Relaxed structures from a DFT study of a free-standing 0.56 nm thick (10-10) film of MoP (P-6m2); 4 atomic layers, unlike faces with the top one P-terminated

They can include metastable forms, forms that only their symmetry keeps from distorting, and reference structures, such as a clean host or a free molecule. Many lattices were held, and may come from another functional.

A film (2 Mo and 2 P atoms), relaxed in PBEsol:
4
Lattice="3.1801 0 0 0 3.2359 0 0 0 18.7" pbc="T T F"
Mo 0 1.618 7.67
P 1.59 0 8.35
Mo 0 0 10.185
P 1.59 1.618 11.196

A film (2 Mo and 2 P atoms), relaxed in r2SCAN:
4
Lattice="3.1801 0 0 0 3.2359 0 0 0 18.7" pbc="T T F"
Mo 0 1.618 7.659
P 1.59 0 8.334
Mo 0 0 10.19
P 1.59 1.618 11.216
